Relaxed structures from a DFT study of one Sn atom on free-standing pristine monolayer h-BN

They can include metastable forms and reference structures, such as a clean host or a free molecule. Learned potentials proposed many of the starting structures, and made any amorphous part.

A slab (B36N36Sn), relaxed in r2SCAN+rVV10:
73
Lattice="14.9964 0 0 -7.4982 12.9873 0 0 0 14" pbc="T T F"
N 1.251 0.721 5.616
N 3.749 0.721 5.579
N 6.248 0.721 5.572
N 8.747 0.721 5.579
N 11.245 0.721 5.617
B 2.502 1.443 5.594
B 4.999 1.443 5.575
B 7.497 1.443 5.575
B 9.994 1.443 5.595
N 0 2.887 5.616
N 2.499 2.886 5.59
N 4.998 2.885 5.574
N 7.497 2.885 5.574
N 9.996 2.886 5.591
N 12.495 2.887 5.617
B -1.25 3.609 5.613
B 1.251 3.609 5.594
B 3.749 3.607 5.579
B 6.248 3.607 5.573
B 8.746 3.607 5.58
B 11.244 3.609 5.594
N -1.25 5.05 5.587
N 3.749 5.05 5.573
N 6.248 5.05 5.571
N 8.747 5.05 5.573
N 1.249 5.05 5.578
N 11.246 5.05 5.578
B -2.501 5.772 5.58
B 0 5.772 5.58
B 2.499 5.772 5.573
B 4.998 5.771 5.572
B 7.497 5.771 5.572
B 9.996 5.772 5.574
N -2.5 7.214 5.572
N -0.001 7.214 5.571
N 2.499 7.214 5.569
N 4.998 7.214 5.572
N 7.497 7.214 5.573
N 9.997 7.214 5.57
B -3.75 7.936 5.571
B -1.251 7.936 5.571
B 1.249 7.936 5.57
B 3.748 7.935 5.573
B 6.248 7.935 5.578
B 8.747 7.935 5.573
N -3.75 9.379 5.572
N -1.251 9.379 5.569
N 1.249 9.379 5.571
N 3.748 9.378 5.577
N 6.248 9.378 5.589
N 8.747 9.378 5.578
B -5 10.1 5.58
B -2.5 10.1 5.572
B -0.001 10.1 5.571
B 2.499 10.1 5.58
B 4.997 10.097 5.593
B 7.498 10.097 5.593
N -5 11.544 5.588
N -2.5 11.544 5.573
N -0.001 11.544 5.572
N 2.499 11.544 5.587
N 4.997 11.542 5.616
N 7.498 11.542 5.616
B -6.247 12.264 5.613
B -3.749 12.265 5.581
B -1.251 12.265 5.572
B 1.248 12.265 5.581
B 3.746 12.264 5.613
B 0.014 1.451 5.685
B 12.481 1.451 5.686
B 6.248 12.248 5.685
N 13.746 0.721 5.793
Sn 13.746 0.721 8.431

A slab (B36N36Sn), relaxed in r2SCAN+rVV10:
73
Lattice="14.9964 0 0 -7.4982 12.9873 0 0 0 14" pbc="T T F"
N 1.249 0.7 5.614
N 3.748 0.702 5.588
N 6.247 0.702 5.575
N 8.747 0.702 5.575
N 11.246 0.702 5.587
N 13.744 0.701 5.613
B 2.5 1.422 5.612
B 4.998 1.424 5.582
B 7.497 1.424 5.575
B 9.996 1.424 5.583
B 12.494 1.422 5.612
N 2.5 2.866 5.616
N 4.998 2.867 5.579
N 7.497 2.867 5.574
N 9.996 2.867 5.583
N 12.494 2.866 5.619
B 3.751 3.589 5.594
B 6.248 3.588 5.576
B 8.746 3.588 5.579
B 11.243 3.589 5.6
N -1.252 5.033 5.625
N 1.249 5.033 5.621
N 3.748 5.031 5.591
N 6.247 5.031 5.575
N 8.746 5.031 5.579
N 11.245 5.031 5.599
B -2.503 5.755 5.604
B -0.001 5.755 5.62
B 2.501 5.755 5.597
B 4.998 5.753 5.58
B 7.497 5.753 5.575
B 9.995 5.753 5.587
N -2.501 7.196 5.59
N -0.001 7.195 5.596
N 2.498 7.196 5.581
N 4.998 7.196 5.572
N 7.497 7.196 5.573
N 9.996 7.196 5.582
B -3.751 7.918 5.584
B -1.252 7.917 5.59
B 1.249 7.917 5.586
B 3.748 7.917 5.574
B 6.247 7.917 5.571
B 8.746 7.917 5.576
N -3.751 9.36 5.578
N -1.251 9.36 5.581
N 1.248 9.36 5.576
N 3.748 9.36 5.569
N 6.247 9.36 5.57
N 8.747 9.36 5.575
B -5 10.081 5.577
B -2.501 10.082 5.579
B -0.001 10.082 5.578
B 2.498 10.082 5.572
B 4.998 10.081 5.57
B 7.497 10.081 5.577
N -5 11.524 5.579
N -2.501 11.525 5.577
N -0.001 11.525 5.574
N 2.498 11.525 5.572
N 4.997 11.524 5.573
N 7.497 11.524 5.586
B -6.249 12.243 5.592
B -3.75 12.246 5.582
B -1.251 12.246 5.576
B 1.248 12.246 5.574
B 3.748 12.246 5.578
B 6.247 12.243 5.589
B -0.001 1.406 5.684
B -1.266 3.597 5.689
B 1.264 3.597 5.687
N -0.001 2.866 5.794
Sn 0.002 2.855 8.431

A slab (B36N36Sn), relaxed in r2SCAN+rVV10:
73
Lattice="14.9964 0 0 -7.4982 12.9873 0 0 0 14" pbc="T T F"
N 3.741 0.726 5.613
N 6.239 0.727 5.58
N 8.738 0.727 5.576
N 11.237 0.727 5.584
N 13.735 0.726 5.618
B 4.992 1.449 5.593
B 7.489 1.448 5.577
B 9.987 1.448 5.579
B 12.484 1.449 5.598
N -0.011 2.893 5.618
N 2.49 2.893 5.616
N 4.99 2.891 5.591
N 7.489 2.891 5.576
N 9.988 2.891 5.577
N 12.487 2.891 5.594
B -1.262 3.615 5.597
B 1.24 3.615 5.615
B 3.742 3.615 5.596
B 6.24 3.613 5.582
B 8.738 3.613 5.575
B 11.237 3.613 5.583
N -1.26 5.056 5.583
N 1.24 5.055 5.594
N 3.74 5.056 5.584
N 6.239 5.056 5.578
N 8.738 5.056 5.574
N 11.237 5.056 5.577
B -2.51 5.777 5.578
B -0.01 5.777 5.587
B 2.49 5.777 5.588
B 4.99 5.777 5.581
B 7.489 5.777 5.576
B 9.988 5.777 5.575
N -2.509 7.22 5.575
N -0.01 7.22 5.58
N 2.49 7.22 5.582
N 4.989 7.22 5.579
N 7.488 7.22 5.578
N 9.988 7.22 5.575
B -3.759 7.941 5.576
B -1.26 7.942 5.578
B 1.24 7.942 5.582
B 3.739 7.942 5.581
B 6.239 7.941 5.58
B 8.738 7.941 5.582
N -3.759 9.384 5.579
N -1.26 9.385 5.578
N 1.24 9.385 5.58
N 3.739 9.385 5.582
N 6.239 9.384 5.584
N 8.738 9.384 5.591
B -5.008 10.103 5.593
B -2.509 10.106 5.582
B -0.01 10.106 5.579
B 2.49 10.106 5.582
B 4.989 10.106 5.588
B 7.488 10.103 5.596
N -5.008 11.548 5.613
N -2.51 11.549 5.588
N -0.01 11.549 5.578
N 2.49 11.549 5.581
N 4.989 11.549 5.594
N 7.487 11.548 5.616
B -3.757 12.27 5.61
B -1.259 12.271 5.583
B 1.24 12.271 5.578
B 3.739 12.271 5.587
B 6.237 12.27 5.615
B -0.025 1.457 5.684
B 2.505 1.457 5.682
B -6.258 12.253 5.682
N 1.24 0.726 5.787
Sn 1.233 0.731 8.426

A slab (B36N36Sn), relaxed in r2SCAN+rVV10:
73
Lattice="14.9964 0 0 -7.4982 12.9873 0 0 0 14" pbc="T T F"
N -2.441 11.5 5.237
N 6.285 0.695 5.292
B 5.043 1.421 5.339
N -3.692 9.323 5.329
B -2.446 10.052 5.301
B -3.677 12.227 5.312
B -1.203 12.233 5.29
N 3.803 0.689 5.363
B 7.523 1.424 5.401
N 5.024 2.866 5.418
N 7.517 2.869 5.435
B 6.271 3.594 5.448
N 10.036 7.174 5.433
B -3.703 7.882 5.406
N -1.202 9.328 5.381
B -4.934 10.044 5.437
N -4.901 11.49 5.425
N 0.033 11.506 5.395
N 8.758 0.698 5.532
B 3.778 3.585 5.54
B 8.76 3.593 5.544
N 6.271 5.037 5.531
N 8.766 5.034 5.504
B 10.024 5.739 5.499
B 7.519 5.763 5.539
N -2.456 7.158 5.484
B -1.21 7.885 5.489
B 8.79 7.898 5.527
B 0.04 10.06 5.453
B 2.576 1.409 5.573
N 2.529 2.849 5.619
N 3.779 5.027 5.617
N 11.271 5.018 5.601
B -2.468 5.72 5.635
B 5.028 5.763 5.62
N 0.032 7.158 5.605
N 7.526 7.205 5.613
B 1.279 7.896 5.637
N 1.283 9.342 5.601
N 8.813 9.33 5.584
B 1.258 12.24 5.577
N 9.993 2.875 5.737
N 1.275 4.998 5.745
B 0.02 5.713 5.718
B 2.526 5.737 5.687
N 2.53 7.182 5.702
N 5.034 7.207 5.732
N 1.358 0.666 5.804
B 9.966 1.428 5.818
B 1.274 3.556 5.783
B 11.242 3.603 5.847
N -1.23 4.98 5.795
B 3.779 7.92 5.765
B 6.285 7.943 5.773
B 2.52 10.078 5.764
N 2.479 11.526 5.816
B -6.08 12.176 5.835
N 3.776 9.362 5.867
B 0.146 1.389 6.044
N 0.019 2.812 5.995
N 6.301 9.386 5.988
B 7.611 10.046 5.967
B -1.266 3.546 6.061
B 5.017 10.104 6.073
B 3.669 12.259 6.171
N 11.139 0.733 6.28
N 12.443 2.909 6.27
N 7.813 11.416 6.293
N 4.883 11.519 6.322
Sn 6.413 12.699 6.88
B 12.019 1.694 6.974
N 12.328 1.466 8.362
B 13.204 0.625 8.763

A slab (B36N36Sn), relaxed in r2SCAN+rVV10:
73
Lattice="14.9964 0 0 -7.4982 12.9873 0 0 0 14" pbc="T T F"
N 1.241 0.737 5.61
N 3.742 0.737 5.61
N 6.241 0.736 5.589
N 8.74 0.736 5.577
N 11.239 0.736 5.576
N 13.738 0.736 5.588
B -0.01 1.459 5.591
B 2.492 1.46 5.608
B 4.994 1.459 5.591
B 7.491 1.458 5.581
B 9.99 1.458 5.577
B 12.488 1.458 5.581
N -0.008 2.901 5.578
N 2.492 2.9 5.586
N 4.991 2.901 5.578
N 7.491 2.901 5.577
N 9.99 2.9 5.577
N 12.489 2.901 5.577
B -1.258 3.622 5.577
B 1.242 3.622 5.581
B 3.742 3.622 5.581
B 6.241 3.622 5.577
B 8.74 3.622 5.577
B 11.239 3.622 5.577
N -1.258 5.065 5.575
N 1.242 5.065 5.576
N 3.741 5.065 5.575
N 6.241 5.065 5.575
N 8.74 5.065 5.579
N 11.24 5.065 5.579
B -2.507 5.786 5.579
B -0.008 5.786 5.577
B 2.492 5.787 5.576
B 4.991 5.786 5.576
B 7.49 5.786 5.578
B 9.99 5.785 5.584
N -2.507 7.229 5.583
N -0.008 7.229 5.578
N 2.492 7.229 5.575
N 4.991 7.229 5.577
N 7.49 7.229 5.581
N 9.99 7.229 5.593
B -3.756 7.948 5.596
B 8.74 7.948 5.595
B -1.257 7.95 5.585
B 1.242 7.951 5.578
B 3.741 7.951 5.577
B 6.241 7.95 5.583
N -3.756 9.392 5.615
N -1.258 9.394 5.59
N 1.242 9.394 5.577
N 3.741 9.394 5.576
N 6.241 9.394 5.588
N 8.739 9.392 5.614
B -2.505 10.114 5.612
B -0.007 10.116 5.584
B 2.492 10.116 5.576
B 4.991 10.116 5.582
B 7.488 10.114 5.61
N -2.505 11.558 5.613
N -0.007 11.559 5.58
N 2.492 11.559 5.575
N 4.99 11.559 5.579
N 7.489 11.558 5.611
B -1.254 12.281 5.593
B 1.243 12.28 5.577
B 3.741 12.28 5.577
B 6.238 12.281 5.592
B -5.007 10.098 5.681
B -6.271 12.289 5.679
B -3.742 12.289 5.679
N -5.007 11.559 5.786
Sn -5.007 11.56 8.425

A slab (B36N36Sn), relaxed in r2SCAN+rVV10:
73
Lattice="14.9964 0 0 -7.4982 12.9873 0 0 0 14" pbc="T T F"
N 1.233 0.749 5.613
N 3.732 0.748 5.597
N 6.231 0.748 5.591
N 8.73 0.748 5.59
N 11.229 0.748 5.597
N 13.728 0.749 5.611
B -0.018 1.472 5.608
B 2.484 1.471 5.593
B 4.982 1.47 5.591
B 7.481 1.469 5.592
B 9.979 1.47 5.595
B 12.477 1.471 5.596
N -0.018 2.912 5.582
N 2.482 2.912 5.575
N 4.981 2.912 5.584
N 7.48 2.912 5.595
N 9.98 2.912 5.596
N 12.479 2.913 5.586
B -1.268 3.634 5.583
B 1.232 3.634 5.575
B 3.732 3.634 5.576
B 6.231 3.633 5.59
B 8.73 3.634 5.598
B 11.229 3.634 5.593
N -1.267 5.077 5.579
N 1.232 5.077 5.568
N 3.731 5.077 5.571
N 6.231 5.076 5.59
N 8.73 5.077 5.602
N 11.23 5.077 5.594
B -2.517 5.798 5.589
B -0.018 5.798 5.573
B 2.482 5.798 5.569
B 4.981 5.797 5.582
B 7.48 5.797 5.602
B 9.98 5.798 5.602
N -2.517 7.241 5.591
N -0.018 7.241 5.574
N 2.482 7.241 5.569
N 4.981 7.241 5.583
N 7.481 7.241 5.61
N 9.98 7.241 5.606
B -3.767 7.962 5.604
B -1.267 7.963 5.585
B 1.232 7.963 5.572
B 3.731 7.962 5.58
B 6.23 7.96 5.604
B 8.731 7.959 5.616
N -3.767 9.406 5.609
N -1.268 9.406 5.587
N 1.232 9.406 5.575
N 3.732 9.406 5.585
N 6.23 9.404 5.621
N 8.731 9.404 5.633
B -5.015 10.126 5.63
B -2.517 10.128 5.598
B -0.018 10.127 5.581
B 2.481 10.127 5.581
B 4.979 10.126 5.612
N -5.015 11.57 5.626
N -2.516 11.57 5.595
N -0.018 11.57 5.584
N 2.481 11.57 5.582
N 4.979 11.57 5.613
B -3.764 12.293 5.605
B -1.267 12.292 5.59
B 1.232 12.292 5.585
B 3.728 12.293 5.596
B 7.48 10.11 5.693
B -6.251 12.301 5.688
B 6.215 12.301 5.682
N 7.48 11.571 5.795
Sn 7.471 11.582 8.432

A slab (B36N36Sn), relaxed in r2SCAN+rVV10:
73
Lattice="14.9964 0 0 -7.4982 12.9873 0 0 0 14" pbc="T T F"
Sn 6.188 12.734 5.329
N 7.649 11.523 6.151
N 6.262 9.396 6.343
B 7.541 10.102 6.325
N 4.873 11.536 6.345
B 6.265 7.947 6.449
B 4.985 10.11 6.435
N 3.803 0.691 6.498
B 2.576 1.423 6.549
B 5.038 1.422 6.51
N 5.024 2.867 6.497
B 3.78 3.592 6.55
B 6.27 3.595 6.514
N 6.267 5.038 6.508
B 5.02 5.765 6.528
B 7.513 5.764 6.534
N 5.018 7.209 6.517
N 7.513 7.208 6.493
B 8.77 7.915 6.541
N 8.779 9.354 6.497
B -6.152 12.209 6.451
N 1.345 0.68 6.627
N 6.271 0.692 6.553
N 8.739 0.692 6.644
B 7.508 1.422 6.578
N 2.533 2.862 6.605
N 7.512 2.867 6.554
B 8.755 3.592 6.645
N 3.772 5.033 6.57
N 8.759 5.034 6.612
N 10.017 7.183 6.631
B 3.763 7.917 6.605
N -3.716 9.33 6.635
N 3.755 9.355 6.626
B -4.957 10.056 6.557
N -4.92 11.498 6.56
N -2.462 11.502 6.616
B -3.692 12.229 6.566
B -1.228 12.232 6.62
N 1.271 5.011 6.734
B 2.519 5.743 6.653
B 10.013 5.743 6.673
N 2.516 7.182 6.671
B -3.724 7.889 6.678
B 1.26 7.89 6.728
N -1.232 9.329 6.726
N 1.254 9.331 6.735
B -2.472 10.056 6.665
B 0.011 10.057 6.728
B 2.497 10.062 6.715
N 0.002 11.502 6.695
B 1.235 12.232 6.724
B 3.693 12.228 6.717
B 9.971 1.421 6.757
N 9.993 2.866 6.784
B 1.282 3.575 6.75
N 11.258 5.015 6.79
B -2.482 5.719 6.834
B 0.012 5.715 6.812
N -2.479 7.161 6.763
N 0.013 7.158 6.774
B -1.232 7.886 6.762
N 2.46 11.502 6.785
N 11.197 0.692 6.911
B 11.245 3.58 6.911
N -1.235 4.978 6.915
N 0.048 2.833 6.979
B 0.216 1.405 7.095
B -1.248 3.535 7.08
N 12.465 2.852 7.21
B 12.229 1.452 7.592
B 14.056 0.722 8.053
N 12.946 0.784 8.671

A slab (B36N36Sn), relaxed in r2SCAN+rVV10:
73
Lattice="14.9964 0 0 -7.4982 12.9873 0 0 0 14" pbc="T T F"
B 7.85 11.125 5.24
N 7.564 9.943 5.636
B 7.524 9.556 7.022
Sn -6.703 12.184 7.127
N 1.208 1.048 7.721
N 6.26 9.314 7.727
N 8.798 9.272 7.713
N -4.914 11.448 7.674
B -4.948 10.027 7.823
B 5.064 10.11 7.939
B -3.755 12.272 7.927
N 3.722 0.756 8.015
B 2.495 1.56 8.041
N 5.058 11.59 8.008
B 6.227 12.411 7.963
B 6.26 7.927 8.15
N -2.493 11.568 8.131
N 13.746 0.834 8.205
B 4.98 1.463 8.229
B -0.001 1.625 8.176
B 8.782 7.909 8.175
N -3.718 9.363 8.176
N 3.805 9.424 8.203
B -2.485 10.123 8.231
B -1.245 12.292 8.233
B 3.786 12.304 8.218
N 6.243 0.748 8.268
N 7.515 7.209 8.258
B 2.545 10.14 8.28
N 0.018 11.58 8.295
N 2.536 11.584 8.254
B 1.272 12.298 8.311
N 8.759 0.751 8.382
N 11.269 0.757 8.383
B 7.497 1.465 8.379
B 12.493 1.518 8.431
N 4.999 2.907 8.389
N 2.515 2.959 8.421
N 5.021 7.244 8.397
B -3.726 7.948 8.415
B 3.783 7.982 8.363
N -1.228 9.419 8.393
N 1.288 9.427 8.391
B 0.026 10.139 8.359
B 10.007 1.472 8.46
N 7.504 2.905 8.467
B 6.251 3.623 8.46
B 8.753 3.626 8.55
B 3.766 3.656 8.475
N 6.259 5.067 8.494
B 5.019 5.804 8.499
B 7.51 5.782 8.452
N 10.018 7.228 8.46
N 2.533 7.274 8.513
B -1.229 7.984 8.54
B 1.28 7.989 8.507
N 10.007 2.911 8.58
N 12.503 2.941 8.639
N 0.003 2.99 8.582
B 1.272 3.685 8.567
N 3.77 5.097 8.567
N 8.759 5.068 8.56
B 2.528 5.832 8.593
B 10.007 5.795 8.593
N -2.478 7.255 8.598
N 0.026 7.274 8.614
B 11.249 3.649 8.659
B -1.247 3.682 8.691
N 1.275 5.12 8.672
N 11.257 5.088 8.703
B -2.489 5.821 8.705
B 0.021 5.835 8.697
N -1.236 5.116 8.761

A slab (B36N36Sn), relaxed in r2SCAN+rVV10:
73
Lattice="14.9964 0 0 -7.4982 12.9873 0 0 0 14" pbc="T T F"
B 14.084 0.295 5.239
N 6.301 12.104 5.644
B 6.258 11.719 7.03
Sn -0.471 1.359 7.125
N 1.318 0.625 7.676
N -0.058 3.215 7.71
N 7.531 11.437 7.723
N 4.993 11.478 7.734
B -6.215 12.192 7.829
B 2.476 1.45 7.927
B 3.797 12.275 7.942
N 11.29 0.767 8.007
B 12.458 1.588 7.958
N 2.455 2.921 8.013
B 1.229 3.725 8.035
N 3.739 0.746 8.134
B 4.986 1.47 8.235
B 10.017 1.482 8.218
N 12.479 2.999 8.197
B 3.713 3.628 8.229
B -1.268 3.791 8.166
B 4.993 10.091 8.158
B 7.515 10.073 8.185
N -4.985 11.528 8.185
N 2.538 11.588 8.207
B -3.752 12.287 8.237
N 6.249 0.757 8.298
N 8.768 0.762 8.256
B 7.503 1.476 8.313
N 4.976 2.913 8.268
N 6.248 9.374 8.268
B 1.278 12.305 8.283
N 7.492 2.916 8.383
N 10.002 2.922 8.381
B 6.23 3.63 8.381
B 11.226 3.683 8.427
N 1.248 5.124 8.416
N 3.732 5.072 8.389
N 3.753 9.409 8.404
B -4.993 10.114 8.425
B 2.516 10.147 8.368
N -2.495 11.584 8.4
N 0.021 11.592 8.396
B -1.241 12.304 8.364
B 8.74 3.636 8.46
N 6.237 5.069 8.47
B 2.499 5.821 8.474
B 4.984 5.787 8.464
N 4.992 7.232 8.5
B 6.243 7.946 8.46
B 3.752 7.969 8.505
N 1.266 9.438 8.518
N 8.751 9.393 8.47
B -2.496 10.148 8.547
B 0.013 10.154 8.511
N 8.741 5.075 8.582
N 11.236 5.106 8.635
N -1.264 5.155 8.574
B 0.005 5.85 8.562
B 7.486 5.791 8.554
N 7.492 7.232 8.568
N 2.503 7.261 8.569
B 1.261 7.996 8.596
B 8.74 7.96 8.601
N -3.745 9.42 8.606
N -1.241 9.439 8.619
B -2.514 5.847 8.687
B 9.982 5.813 8.66
N 0.008 7.285 8.671
N 9.99 7.253 8.707
B -3.756 7.985 8.71
B -1.246 7.999 8.698
N -2.503 7.28 8.761
